Relaxed structures: InAs/In0.375Al0.625As on InAs0.25P0.75(001)

Each layer is strained to the substrate's lattice, and an alloy is one quasirandom cell.

A superlattice of the two layers (Al15As48In33), relaxed in r2SCAN:
96
Lattice="8.3934 0 0 0 8.3934 0 0 0 35.8537" pbc="T T T"
In 0 4.249 0.789
In 4.197 4.253 0.838
In 0 8.338 0.788
In 4.197 8.337 0.794
As 2.085 4.224 2.374
As 6.309 4.224 2.374
As 2.096 8.364 2.358
As 6.297 8.364 2.358
In 2.095 2.093 3.902
In 6.299 2.093 3.902
In 2.094 6.299 3.959
In 6.299 6.299 3.959
As 0 2.096 5.479
As 4.197 2.097 5.473
As 0 6.296 5.52
As 4.197 6.295 5.512
In 0 0.01 7.063
In 4.197 0.009 7.06
In 0 4.186 7.062
In 4.197 4.187 7.06
As 2.098 0.002 8.625
As 6.296 0.002 8.625
As 2.098 4.194 8.628
As 6.295 4.194 8.628
In 2.095 2.096 10.19
In 6.298 2.096 10.19
In 2.095 6.297 10.193
In 6.298 6.297 10.193
As 4.197 2.087 11.744
As 0 2.096 11.758
As 0 6.298 11.77
As 4.197 6.306 11.757
In 0 0.008 13.337
In 4.197 0.008 13.333
In 0 4.189 13.328
In 4.197 4.189 13.292
As 2.1 0.019 14.905
As 6.293 0.019 14.905
As 2.117 4.178 14.869
As 6.276 4.178 14.869
In 2.12 6.28 16.416
In 6.273 6.28 16.416
In 2.121 2.114 16.485
In 6.273 2.114 16.485
As 0 6.201 17.938
As 0 2.19 18.033
As 4.197 6.299 18.02
As 4.197 2.094 18.115
Al 0 4.237 19.395
Al 4.197 4.237 19.391
In 0 8.353 19.439
Al 4.197 8.352 19.408
As 2.102 4.305 20.736
As 6.291 4.305 20.736
As 2.218 8.289 20.864
As 6.175 8.289 20.864
In 2.139 2.137 22.243
In 6.255 2.137 22.243
Al 2.132 6.258 22.257
Al 6.261 6.258 22.257
As 0 6.289 23.555
As 0 2.094 23.723
As 4.197 6.176 23.673
As 4.197 2.201 23.845
In 0 4.233 25.207
Al 4.197 4.227 25.208
In 0 8.347 25.206
In 4.197 8.349 25.208
As 2.209 4.21 26.669
As 6.185 4.21 26.669
As 2.098 8.387 26.785
As 6.295 8.387 26.785
Al 2.132 6.265 28.049
Al 6.262 6.265 28.049
Al 2.131 2.135 28.058
Al 6.262 2.135 28.058
As 0 6.176 29.305
As 0 2.217 29.357
As 4.197 6.294 29.429
As 4.197 2.103 29.478
Al 0 4.228 30.796
Al 4.197 4.228 30.81
In 0 8.366 30.766
Al 4.197 8.364 30.808
As 2.096 4.295 32.148
As 6.297 4.295 32.148
As 2.19 8.3 32.226
As 6.204 8.3 32.227
In 2.115 2.12 33.647
In 6.278 2.12 33.647
Al 2.113 6.278 33.633
Al 6.28 6.278 33.633
As 0 6.293 34.966
As 4.197 6.271 35.001
As 0 2.098 35.168
As 4.197 2.117 35.208
